Relaxed structures from a DFT study of a Ge vacancy near the interface of pseudomorphic Si0.5Ge0.5 on Si(001)

They can include metastable forms and reference structures, such as a clean host or a free molecule. Learned potentials proposed many of the starting structures, and made any amorphous part.

A periodic cell (Ge59Si180, charge -2), relaxed in r2SCAN:
239
Lattice="12.174 0 0 0 12.174 0 0 0 33.1968" pbc="T T T"
Ge 7.911 0.584 0.711
Si 11.592 1.808 0.693
Si 3.048 3.012 0.748
Si 6.677 4.256 0.69
Ge 10.348 5.462 0.687
Ge 1.839 6.659 0.735
Si 5.47 7.953 0.708
Ge 9.121 9.151 0.721
Ge 0.631 10.299 0.72
Si 4.271 11.56 0.744
Ge 0.027 0.009 2.132
Si 3.657 1.194 2.132
Ge 7.254 2.441 2.13
Ge 11.002 3.616 2.121
Si 2.424 4.803 2.135
Ge 6.081 6.096 2.079
Si 1.235 8.482 2.147
Si 4.896 9.748 2.12
Si 8.483 10.947 2.149
Ge 9.791 7.304 2.154
Si 1.869 0.593 3.537
Si 5.451 1.771 3.542
Ge 9.134 3.022 3.545
Si 0.636 4.237 3.543
Ge 4.242 5.451 3.532
Si 11.646 7.857 3.544
Ge 3.065 9.124 3.539
Si 6.688 10.34 3.538
Ge 10.324 11.535 3.532
Ge 7.908 6.709 3.556
Si 0.038 6.039 4.917
Si 3.657 7.277 4.938
Si 7.29 8.537 4.931
Ge 11.003 9.678 4.931
Si 2.473 10.981 4.932
Si 6.087 12.15 4.928
Ge 9.732 1.19 5.016
Ge 1.233 2.405 4.968
Ge 4.879 3.591 4.98
Ge 8.511 4.849 4.994
Ge 5.483 7.864 6.334
Ge 9.134 9.065 6.349
Si 4.275 11.566 6.308
Si 7.859 0.591 6.356
Si 11.588 1.783 6.401
Si 3.048 3.021 6.396
Si 6.711 4.185 6.394
Ge 10.414 5.439 6.38
Ge 1.856 6.623 6.353
Ge 0.656 10.388 6.365
Ge 4.859 9.745 7.736
Ge 8.563 10.964 7.75
Si 0.025 0.009 7.816
Ge 3.669 1.182 7.779
Si 7.298 2.382 7.767
Si 11.012 3.584 7.766
Si 2.472 4.803 7.792
Ge 6.088 6.001 7.802
Si 9.734 7.246 7.777
Ge 1.216 8.492 7.772
Si 7.944 6.652 9.147
Si 1.836 0.576 9.204
Si 5.503 1.836 9.174
Ge 9.178 2.957 9.15
Ge 0.648 4.17 9.214
Si 4.251 5.372 9.211
Ge 11.536 7.862 9.21
Ge 3.044 9.119 9.222
Ge 6.716 10.339 9.175
Si 10.396 11.518 9.171
Ge 6.125 0.036 10.592
Si 4.821 3.558 10.618
Ge 8.539 4.833 10.551
Si 0.05 6.028 10.585
Ge 3.669 7.213 10.609
Ge 7.327 8.46 10.578
Si 10.93 9.72 10.573
Si 2.42 10.962 10.591
Ge 9.828 1.126 10.652
Si 1.301 2.349 10.654
Si 7.953 0.597 12.024
Ge 6.678 4.195 11.973
Ge 10.402 5.434 11.983
Si 1.832 6.564 11.993
Si 5.502 7.861 11.978
Si 9.134 9.153 11.973
Ge 0.581 10.322 11.976
Ge 4.241 11.61 11.99
Ge 11.729 1.658 12.139
Si 3.074 2.887 12.101
Ge 1.264 8.433 13.339
Ge 4.862 9.695 13.332
Si 7.349 2.408 13.39
Ge 11.011 3.585 13.445
Si 2.451 4.77 13.391
Ge 6.059 6.061 13.416
Ge 9.716 7.308 13.379
Si 8.556 10.956 13.368
Si 3.535 1.055 13.591
Si 0.196 11.996 13.638
Si 10.366 11.512 14.747
Ge 5.469 1.855 14.755
Si 9.119 3.039 14.786
Si 0.706 4.101 14.814
Si 4.187 5.526 14.8
Si 7.905 6.666 14.789
Ge 11.577 7.905 14.803
Ge 2.956 9.376 14.802
Ge 6.7 10.402 14.757
Ge 2.103 11.851 15.501
Si 3.594 7.41 16.127
Si 6.067 0.047 16.196
Ge 9.753 1.193 16.162
Ge 1.319 2.172 16.189
Si 4.84 3.71 16.166
Si 8.517 4.86 16.156
Ge 0.044 5.983 16.174
Ge 7.293 8.515 16.172
Si 10.942 9.761 16.197
Si 4.092 11.7 17.345
Si 0.653 10.548 17.352
Si 7.888 0.62 17.543
Si 6.673 4.3 17.517
Si 10.323 5.469 17.542
Si 1.839 6.765 17.544
Si 5.403 7.957 17.522
Si 11.57 1.861 17.578
Si 3.045 3.099 17.563
Si 9.132 9.149 17.551
Si 1.203 8.674 18.776
Si 4.767 9.861 18.769
Si 12.137 0.013 18.896
Si 3.666 1.259 18.887
Si 7.286 2.467 18.888
Si 10.929 3.672 18.919
Si 2.438 4.932 18.901
Si 6.061 6.134 18.881
Si 9.739 7.321 18.89
Si 8.499 10.976 18.904
Si 1.812 0.646 20.228
Si 0.601 4.305 20.248
Si 7.895 6.731 20.242
Si 11.585 7.982 20.197
Si 3.013 9.195 20.199
Si 6.618 10.387 20.193
Si 5.468 1.861 20.264
Si 9.102 3.073 20.269
Si 4.256 5.518 20.268
Si 10.322 11.594 20.268
Si 6.073 0.025 21.607
Si 9.714 1.244 21.627
Si 1.207 2.466 21.603
Si 4.863 3.687 21.625
Si 8.497 4.908 21.617
Si 12.172 6.148 21.586
Si 3.634 7.368 21.586
Si 7.263 8.568 21.581
Si 10.939 9.763 21.608
Si 2.417 10.998 21.598
Si 7.893 0.626 22.983
Si 11.555 1.858 22.971
Si 3.03 3.072 22.974
Si 6.684 4.293 22.991
Si 10.342 5.522 22.955
Si 1.82 6.737 22.961
Si 5.458 7.949 22.965
Si 9.102 9.156 22.956
Si 0.595 10.377 22.967
Si 4.245 11.592 22.969
Si 12.162 0.027 24.336
Si 3.641 1.243 24.336
Si 7.292 2.456 24.343
Si 10.948 3.689 24.326
Si 2.424 4.903 24.329
Si 6.069 6.122 24.34
Si 9.718 7.333 24.329
Si 1.205 8.552 24.334
Si 4.858 9.768 24.336
Si 8.511 10.975 24.34
Si 1.817 0.63 25.699
Si 5.467 1.844 25.704
Si 9.127 3.063 25.697
Si 0.599 4.289 25.696
Si 4.248 5.499 25.702
Si 7.902 6.715 25.703
Si 11.551 7.937 25.696
Si 3.034 9.151 25.699
Si 6.686 10.363 25.703
Si 10.339 11.583 25.702
Si 6.08 0.015 27.066
Si 9.735 1.235 27.068
Si 1.211 2.459 27.061
Si 4.861 3.669 27.067
Si 8.512 4.882 27.066
Si 12.162 6.109 27.066
Si 3.639 7.322 27.065
Si 7.296 8.536 27.07
Si 10.948 9.757 27.07
Si 2.429 10.976 27.063
Si 7.906 0.618 28.43
Si 11.566 1.838 28.43
Si 3.039 3.057 28.431
Si 6.691 4.264 28.434
Si 10.341 5.486 28.432
Si 1.818 6.71 28.433
Si 5.469 7.915 28.428
Si 9.123 9.141 28.436
Si 0.608 10.362 28.429
Si 4.256 11.574 28.429
Si 0.009 0.011 29.797
Si 3.648 1.225 29.795
Si 7.296 2.434 29.804
Si 10.956 3.658 29.799
Si 2.435 4.882 29.797
Si 6.077 6.088 29.796
Si 9.728 7.309 29.798
Si 1.215 8.538 29.797
Si 4.865 9.74 29.787
Si 8.517 10.969 29.8
Si 1.837 0.605 31.174
Si 5.465 1.826 31.171
Si 9.131 3.036 31.161
Si 0.619 4.254 31.161
Si 4.259 5.478 31.174
Si 7.899 6.694 31.163
Si 11.561 7.917 31.151
Si 3.05 9.132 31.163
Si 6.685 10.347 31.156
Si 10.356 11.572 31.154
Si 9.767 1.217 32.529
Si 1.237 2.432 32.541
Si 4.848 3.644 32.547
Si 8.488 4.851 32.515
Si 0.008 6.088 32.498
Si 3.671 7.314 32.532
Si 7.28 8.519 32.523
Si 10.958 9.743 32.509
Si 2.473 10.954 32.539
Si 6.057 12.16 32.525

A periodic cell (Ge59Si180), relaxed in r2SCAN:
239
Lattice="12.174 0 0 0 12.174 0 0 0 33.1968" pbc="T T T"
Ge 7.899 0.594 0.708
Si 11.579 1.82 0.693
Si 3.034 3.026 0.745
Si 6.665 4.268 0.685
Ge 10.336 5.472 0.683
Ge 1.822 6.676 0.733
Si 5.457 7.967 0.702
Ge 9.108 9.162 0.717
Ge 0.618 10.313 0.716
Si 4.259 11.574 0.74
Ge 0.005 0.02 2.13
Si 3.635 1.208 2.127
Ge 7.233 2.452 2.122
Ge 10.978 3.628 2.119
Si 2.398 4.819 2.127
Ge 6.058 6.109 2.069
Ge 9.768 7.314 2.147
Si 1.208 8.499 2.145
Si 4.877 9.763 2.113
Si 8.462 10.957 2.145
Si 1.843 0.616 3.53
Si 5.426 1.792 3.531
Ge 9.103 3.041 3.539
Si 0.607 4.261 3.538
Ge 4.212 5.476 3.516
Ge 7.88 6.726 3.546
Si 11.61 7.884 3.542
Ge 3.039 9.152 3.526
Si 6.662 10.356 3.534
Ge 10.295 11.556 3.528
Si 12.173 6.067 4.909
Si 3.625 7.306 4.919
Si 7.257 8.551 4.926
Ge 10.95 9.701 4.937
Si 2.438 11.004 4.923
Si 6.053 12.171 4.917
Ge 9.69 1.21 5.01
Ge 1.197 2.428 4.959
Ge 4.837 3.617 4.959
Ge 8.466 4.868 4.987
Ge 1.824 6.664 6.328
Ge 5.447 7.881 6.323
Ge 0.611 10.419 6.349
Si 4.239 11.597 6.294
Si 7.812 0.619 6.353
Si 11.541 1.818 6.384
Si 3.011 3.051 6.38
Si 6.653 4.213 6.38
Ge 10.363 5.481 6.362
Ge 9.075 9.095 6.364
Si 10.954 3.628 7.739
Ge 4.828 9.775 7.713
Si 12.138 0.04 7.794
Ge 3.623 1.21 7.767
Si 7.217 2.409 7.754
Si 2.438 4.849 7.762
Ge 6.036 6.021 7.806
Si 9.686 7.275 7.784
Ge 1.175 8.527 7.754
Ge 8.48 10.999 7.773
Ge 9.091 3.018 9.094
Si 7.886 6.685 9.149
Si 1.775 0.616 9.167
Si 5.435 1.854 9.194
Ge 0.598 4.249 9.151
Si 4.199 5.381 9.216
Ge 11.502 7.903 9.195
Ge 3.025 9.141 9.183
Ge 6.619 10.39 9.218
Si 10.335 11.554 9.155
Si 2.384 10.993 10.54
Ge 9.673 1.18 10.572
Si 1.221 2.428 10.569
Ge 8.46 4.855 10.551
Si 0.007 6.071 10.575
Ge 3.642 7.254 10.592
Ge 7.292 8.507 10.587
Si 10.894 9.761 10.561
Ge 5.973 0.08 10.7
Si 4.717 3.551 10.656
Ge 0.572 10.377 11.926
Si 7.874 0.626 12.044
Ge 11.573 1.775 11.952
Ge 6.598 4.19 11.982
Ge 10.34 5.474 11.952
Si 1.815 6.611 11.967
Si 5.47 7.904 11.971
Si 9.119 9.196 11.967
Si 2.935 2.824 12.115
Ge 4.011 11.722 12.129
Ge 1.259 8.498 13.33
Ge 4.911 9.784 13.35
Si 0.324 0.096 13.372
Si 7.145 2.37 13.436
Ge 10.904 3.615 13.403
Si 2.413 4.795 13.357
Ge 6.037 6.091 13.421
Ge 9.702 7.345 13.362
Si 8.666 11.027 13.364
Si 2.664 0.922 14.039
Si 0.624 4.219 14.739
Si 10.572 11.621 14.698
Ge 5.161 1.724 14.772
Si 9.016 3.022 14.766
Si 4.194 5.444 14.788
Si 7.913 6.668 14.78
Ge 11.582 7.936 14.777
Ge 3.091 9.142 14.795
Ge 6.802 10.429 14.766
Ge 1.419 2.336 16.006
Ge 2.514 11.212 16.003
Ge 9.794 1.213 16.125
Si 8.532 4.859 16.148
Si 11.022 9.814 16.147
Si 6.12 0.046 16.2
Si 4.891 3.663 16.174
Ge 0.04 6.046 16.178
Si 3.674 7.277 16.181
Ge 7.353 8.517 16.171
Si 7.955 0.607 17.537
Si 11.688 1.814 17.457
Si 3.107 3.061 17.549
Si 6.721 4.272 17.52
Si 10.351 5.452 17.531
Si 5.49 7.906 17.542
Si 9.214 9.163 17.527
Si 0.695 10.433 17.456
Si 4.318 11.573 17.544
Si 1.875 6.704 17.56
Si 0.045 0.016 18.878
Si 3.71 1.228 18.905
Si 7.348 2.444 18.884
Si 11.027 3.631 18.857
Si 2.465 4.874 18.916
Si 6.122 6.089 18.901
Si 9.788 7.313 18.879
Si 1.266 8.579 18.852
Si 4.89 9.736 18.9
Si 8.56 10.961 18.901
Si 9.189 3.037 20.232
Si 7.956 6.711 20.246
Si 11.617 7.937 20.227
Si 10.39 11.578 20.249
Si 1.867 0.621 20.25
Si 5.529 1.837 20.264
Si 0.637 4.267 20.26
Si 4.3 5.478 20.266
Si 3.069 9.141 20.26
Si 6.727 10.346 20.253
Si 6.122 0.001 21.618
Si 9.772 1.222 21.617
Si 1.248 2.439 21.62
Si 4.91 3.656 21.629
Si 8.571 4.874 21.597
Si 0.036 6.107 21.607
Si 3.678 7.309 21.619
Si 7.336 8.525 21.62
Si 10.99 9.747 21.608
Si 2.462 10.968 21.621
Si 7.945 0.611 22.981
Si 11.594 1.833 22.983
Si 3.074 3.049 22.982
Si 6.742 4.269 22.974
Si 10.382 5.494 22.971
Si 1.854 6.701 22.982
Si 5.507 7.917 22.979
Si 9.163 9.138 22.977
Si 0.635 10.355 22.981
Si 4.29 11.572 22.979
Si 0.02 0.005 24.346
Si 3.675 1.222 24.344
Si 7.333 2.439 24.341
Si 10.982 3.663 24.34
Si 2.458 4.873 24.345
Si 6.116 6.09 24.341
Si 9.763 7.311 24.343
Si 1.238 8.527 24.344
Si 4.892 9.743 24.341
Si 8.548 10.96 24.345
Si 1.846 0.616 25.706
Si 5.501 1.832 25.703
Si 9.155 3.05 25.706
Si 0.629 4.269 25.708
Si 4.285 5.48 25.704
Si 7.936 6.701 25.708
Si 11.585 7.92 25.71
Si 3.064 9.135 25.704
Si 6.716 10.35 25.705
Si 10.367 11.571 25.712
Si 6.101 0.002 27.066
Si 9.755 1.223 27.075
Si 1.232 2.441 27.071
Si 4.886 3.653 27.07
Si 8.536 4.87 27.073
Si 0.013 6.093 27.075
Si 3.665 7.305 27.065
Si 7.318 8.524 27.071
Si 10.969 9.743 27.076
Si 2.449 10.961 27.066
Si 7.921 0.613 28.433
Si 11.581 1.831 28.437
Si 3.057 3.05 28.434
Si 6.707 4.26 28.438
Si 10.358 5.48 28.438
Si 1.839 6.703 28.436
Si 5.486 7.911 28.428
Si 9.137 9.136 28.439
Si 0.624 10.356 28.432
Si 4.271 11.57 28.43
Si 0.016 0.005 29.8
Si 3.655 1.219 29.797
Si 7.303 2.43 29.805
Si 10.964 3.652 29.803
Si 2.444 4.875 29.799
Si 6.084 6.084 29.797
Si 9.735 7.304 29.799
Si 1.224 8.532 29.797
Si 4.873 9.736 29.786
Si 8.524 10.963 29.802
Si 1.839 0.608 31.175
Si 5.468 1.83 31.17
Si 9.132 3.038 31.162
Si 0.622 4.257 31.162
Si 4.261 5.483 31.174
Si 7.901 6.697 31.162
Si 11.563 7.92 31.15
Si 3.051 9.136 31.161
Si 6.686 10.351 31.155
Si 10.358 11.575 31.154
Si 9.76 1.22 32.529
Si 1.23 2.435 32.542
Si 4.84 3.648 32.545
Si 8.481 4.855 32.512
Si 0.001 6.091 32.496
Si 3.662 7.32 32.531
Si 7.273 8.524 32.52
Si 10.951 9.745 32.507
Si 2.467 10.958 32.537
Si 6.051 12.164 32.522

A periodic cell (Ge59Si180, charge +1, net moment 1 μB), relaxed in r2SCAN:
239
Lattice="12.174 0 0 0 12.174 0 0 0 33.1968" pbc="T T T"
Ge 7.914 0.6 0.697
Si 11.595 1.824 0.682
Si 3.048 3.028 0.739
Si 6.677 4.272 0.676
Ge 10.349 5.475 0.669
Ge 1.836 6.677 0.722
Si 5.469 7.969 0.693
Ge 9.121 9.167 0.702
Ge 0.634 10.314 0.703
Si 4.273 11.577 0.733
Ge 0.03 0.023 2.114
Si 3.656 1.213 2.12
Ge 7.252 2.461 2.111
Ge 11.001 3.638 2.106
Si 2.417 4.825 2.12
Ge 6.078 6.117 2.061
Ge 9.788 7.322 2.129
Si 1.228 8.502 2.132
Si 4.897 9.767 2.104
Si 8.483 10.964 2.13
Si 1.864 0.619 3.519
Si 5.451 1.798 3.522
Ge 9.128 3.052 3.519
Si 0.629 4.27 3.531
Ge 4.234 5.482 3.507
Ge 7.907 6.739 3.529
Si 11.632 7.883 3.523
Ge 3.06 9.154 3.513
Si 6.688 10.364 3.518
Ge 10.324 11.557 3.506
Si 6.084 0.002 4.904
Ge 1.226 2.436 4.945
Ge 4.871 3.628 4.948
Si 0.023 6.078 4.904
Si 3.648 7.313 4.909
Si 7.29 8.566 4.911
Ge 10.979 9.7 4.913
Si 2.463 11.006 4.909
Ge 9.725 1.217 4.976
Ge 8.508 4.887 4.966
Si 7.863 0.618 6.321
Ge 1.847 6.681 6.324
Ge 5.477 7.902 6.297
Ge 0.635 10.415 6.329
Si 4.266 11.602 6.275
Si 11.566 1.827 6.362
Si 3.042 3.063 6.361
Si 6.7 4.234 6.352
Ge 10.396 5.491 6.367
Ge 9.117 9.095 6.35
Ge 3.66 1.221 7.739
Si 7.298 2.426 7.698
Si 10.996 3.629 7.733
Si 2.468 4.861 7.745
Ge 4.849 9.781 7.699
Ge 8.533 11.004 7.749
Si 12.148 0.037 7.755
Ge 6.088 6.054 7.767
Si 9.722 7.288 7.792
Ge 1.204 8.543 7.759
Si 1.789 0.606 9.108
Si 5.519 1.879 9.103
Ge 9.142 3.019 9.098
Ge 0.644 4.241 9.152
Si 4.244 5.448 9.155
Si 7.914 6.703 9.152
Ge 11.543 7.908 9.211
Ge 3.052 9.17 9.196
Ge 6.669 10.384 9.168
Si 10.376 11.554 9.156
Si 1.28 2.389 10.538
Si 4.829 3.614 10.515
Ge 8.501 4.867 10.538
Si 2.421 11.048 10.531
Ge 6.063 0.103 10.587
Ge 9.741 1.185 10.581
Si 0.047 6.056 10.575
Ge 3.666 7.27 10.59
Ge 7.308 8.529 10.583
Si 10.939 9.771 10.577
Si 3.155 2.714 11.909
Ge 0.644 10.353 11.948
Si 7.9 0.65 12.018
Ge 11.65 1.775 11.979
Ge 6.62 4.246 11.96
Ge 10.372 5.475 11.952
Si 1.871 6.515 11.97
Si 5.45 8.023 11.977
Si 9.138 9.207 11.966
Ge 4.043 12.077 11.989
Si 2.487 4.619 13.323
Ge 1.278 8.423 13.323
Ge 4.84 9.989 13.3
Si 0.242 0.026 13.426
Si 7.12 2.387 13.401
Ge 10.906 3.606 13.402
Ge 6.016 6.151 13.397
Ge 9.702 7.345 13.353
Si 8.629 11.033 13.355
Si 2.184 0.688 14.743
Si 0.636 4.206 14.734
Si 10.491 11.6 14.735
Ge 5.132 1.72 14.778
Si 8.992 3.021 14.758
Si 4.197 5.418 14.77
Si 7.9 6.673 14.765
Ge 11.576 7.934 14.777
Ge 3.103 9.117 14.77
Ge 6.762 10.437 14.752
Ge 9.737 1.216 16.136
Si 8.501 4.858 16.136
Si 6.07 0.026 16.2
Ge 1.281 2.409 16.154
Si 4.845 3.652 16.176
Ge 0.033 6.04 16.152
Si 3.664 7.251 16.153
Ge 7.314 8.512 16.154
Si 10.98 9.79 16.154
Ge 2.474 10.986 16.184
Si 11.579 1.82 17.542
Si 6.696 4.251 17.518
Si 10.331 5.447 17.515
Si 1.856 6.703 17.549
Si 5.465 7.884 17.536
Si 9.167 9.152 17.528
Si 7.903 0.61 17.551
Si 3.072 3.075 17.589
Si 0.597 10.371 17.55
Si 4.311 11.543 17.598
Si 0 0.01 18.916
Si 3.674 1.22 18.918
Si 7.313 2.442 18.901
Si 10.965 3.65 18.896
Si 2.444 4.89 18.934
Si 6.094 6.073 18.899
Si 9.758 7.3 18.872
Si 1.228 8.532 18.895
Si 4.881 9.703 18.926
Si 8.523 10.953 18.902
Si 7.931 6.695 20.246
Si 1.837 0.615 20.27
Si 5.495 1.83 20.277
Si 9.142 3.042 20.265
Si 0.609 4.27 20.27
Si 4.279 5.481 20.282
Si 11.574 7.91 20.252
Si 3.045 9.128 20.276
Si 6.71 10.329 20.273
Si 10.345 11.569 20.272
Si 9.741 1.219 21.633
Si 1.221 2.441 21.628
Si 4.883 3.654 21.64
Si 8.535 4.875 21.62
Si 0.004 6.094 21.631
Si 3.66 7.306 21.638
Si 7.322 8.51 21.63
Si 10.962 9.735 21.62
Si 2.44 10.96 21.631
Si 6.099 12.168 21.626
Si 7.919 0.606 22.994
Si 11.571 1.829 22.991
Si 3.049 3.047 22.991
Si 6.712 4.266 22.991
Si 10.355 5.483 22.991
Si 1.833 6.696 22.994
Si 5.491 7.913 22.992
Si 9.143 9.126 22.992
Si 0.612 10.348 22.987
Si 4.27 11.567 22.988
Si 3.658 1.22 24.349
Si 4.879 9.742 24.349
Si 0.003 0.001 24.351
Si 7.314 2.437 24.352
Si 10.963 3.656 24.352
Si 2.44 4.871 24.355
Si 6.096 6.088 24.355
Si 9.747 7.305 24.358
Si 1.222 8.525 24.351
Si 8.53 10.954 24.352
Si 1.832 0.613 25.709
Si 5.485 1.829 25.709
Si 9.139 3.044 25.715
Si 0.614 4.266 25.715
Si 4.269 5.478 25.713
Si 7.922 6.696 25.718
Si 11.573 7.916 25.718
Si 3.051 9.133 25.708
Si 6.703 10.348 25.713
Si 10.354 11.567 25.715
Si 6.093 0.003 27.07
Si 9.746 1.219 27.079
Si 1.224 2.44 27.073
Si 4.877 3.652 27.074
Si 8.528 4.868 27.079
Si 0.006 6.091 27.08
Si 3.655 7.307 27.069
Si 7.309 8.523 27.076
Si 10.961 9.744 27.079
Si 2.442 10.962 27.068
Si 7.915 0.611 28.435
Si 11.576 1.829 28.436
Si 3.051 3.048 28.434
Si 6.702 4.258 28.439
Si 10.354 5.479 28.44
Si 1.834 6.703 28.437
Si 5.481 7.91 28.43
Si 9.133 9.135 28.44
Si 0.619 10.356 28.431
Si 4.266 11.569 28.43
Si 0.019 0.007 29.798
Si 3.657 1.221 29.795
Si 7.304 2.431 29.804
Si 10.966 3.653 29.801
Si 2.445 4.877 29.796
Si 6.084 6.085 29.795
Si 9.736 7.306 29.797
Si 1.225 8.535 29.795
Si 4.873 9.739 29.784
Si 8.524 10.965 29.801
Si 11.568 7.922 31.145
Si 10.363 11.577 31.148
Si 1.844 0.609 31.17
Si 5.471 1.831 31.167
Si 9.137 3.039 31.157
Si 0.627 4.257 31.156
Si 4.265 5.483 31.17
Si 7.904 6.699 31.157
Si 3.056 9.137 31.156
Si 6.69 10.353 31.151
Si 9.772 1.226 32.522
Si 1.242 2.438 32.535
Si 4.849 3.653 32.54
Si 8.49 4.859 32.504
Si 0.012 6.095 32.487
Si 3.672 7.323 32.523
Si 7.282 8.527 32.512
Si 10.962 9.751 32.498
Si 2.48 10.961 32.53
Si 6.061 12.169 32.517
